Relaxed point defects in LuTi7N8 (Fm-3m)

Each is one defect in a periodic cell, named by the atoms that it adds and removes. Nearby atoms may have rearranged, and its site needn't be the most stable one. Unless it was free, the lattice is the bulk crystal's, which may come from another functional.

One N vacancy (Lu6N47Ti42), relaxed in r2SCAN:
95
Lattice="8.5894 4.2947 -4.2947 4.2947 -8.5894 -4.2947 -8.5894 4.2947 -4.2947" pbc="T T T"
Ti -0.002 -2.139 -10.725
Ti 4.296 -2.132 -10.729
Ti 8.587 -2.139 -10.729
Ti 6.443 -0.11 -10.738
Ti 2.159 -0.003 -10.728
N 4.301 0.01 -10.67
N 2.139 2.147 -10.736
Ti 4.192 2.148 -10.738
Ti -2.147 -2.149 -8.7
Lu -4.29 -4.293 -8.586
N -2.08 -4.288 -8.583
Ti -0.006 -4.287 -8.588
N 2.077 -4.295 -8.584
N 6.513 -4.29 -8.585
N 10.668 -4.29 -8.59
N -0.005 -2.215 -8.581
N 8.596 -2.216 -8.589
Ti 2.138 -2.139 -8.593
N 4.29 -2.077 -8.589
Ti 6.441 -2.138 -8.589
N -2.217 -0.003 -8.586
Lu -0.01 -0.003 -8.586
N 2.215 0.001 -8.59
Ti 4.309 0.002 -8.592
N 6.374 0.004 -8.593
Ti -2.146 2.139 -8.589
Ti 2.159 2.138 -8.586
N 4.301 2.081 -8.599
N 0.008 2.217 -8.59
Ti -0.007 4.296 -8.583
N 2.079 4.295 -8.595
N 0 6.373 -8.592
Ti 6.443 2.149 -8.48
N -0.006 -4.287 -6.51
N 8.597 -4.294 -6.511
N -4.29 -0.009 -6.508
N 4.29 0 -6.512
Ti 6.441 -0.001 -6.451
Ti -4.292 2.132 -6.452
Ti -0.002 2.135 -6.451
Ti 4.296 2.14 -6.457
Ti 8.587 2.14 -6.45
N -0.001 4.295 -6.513
N -2.147 6.43 -6.453
Ti 4.297 -6.432 -6.426
Ti 2.133 -4.297 -6.444
N 4.288 -4.294 -6.373
Ti 6.444 -4.295 -6.434
Ti 4.284 -2.152 -6.437
Ti 0.106 -2.147 -6.443
N 2.156 -2.147 -6.442
N 6.441 -2.148 -6.442
Ti 8.601 -2.145 -6.444
Ti -6.432 0.002 -6.442
N -0.005 -0.008 -6.375
Ti 2.138 0.004 -6.45
N 8.596 -0.001 -6.374
Ti -2.147 0.11 -6.441
N 6.439 2.147 -6.431
N -2.145 2.158 -6.442
N 2.147 2.158 -6.43
N -4.295 4.292 -6.37
Ti -2.147 4.273 -6.439
Ti 2.147 4.317 -6.446
N 4.295 4.297 -6.373
N 2.144 6.431 -6.442
Ti 2.157 -6.442 -4.297
N 4.3 -6.376 -4.285
Lu -0.01 -4.291 -4.299
N 2.216 -4.296 -4.294
Ti 4.31 -4.298 -4.291
N 4.288 -2.217 -4.295
N -0.006 -2.08 -4.302
Ti 2.133 -2.145 -4.292
Lu -4.29 -0.004 -4.297
N -2.08 -0.007 -4.301
Ti -0.006 -0.002 -4.302
N 2.077 -0.005 -4.294
Lu 4.297 0.003 -4.294
N 6.513 -0.004 -4.299
Ti -2.145 2.134 -4.296
N 0 2.076 -4.292
Ti 2.148 2.144 -4.273
Ti -6.441 2.158 -4.294
N -4.294 2.218 -4.294
N 4.294 2.218 -4.295
Ti 6.441 2.152 -4.317
Lu 0.003 4.294 -4.298
Ti 4.288 4.288 -4.296
Ti -2.146 -0.001 -2.158
N 0.001 -0.001 -2.218
N 2.15 2.148 -2.158
N 2.148 -2.146 -2.147
Ti 2.149 0.002 -2.134
N -2.146 2.147 -2.149
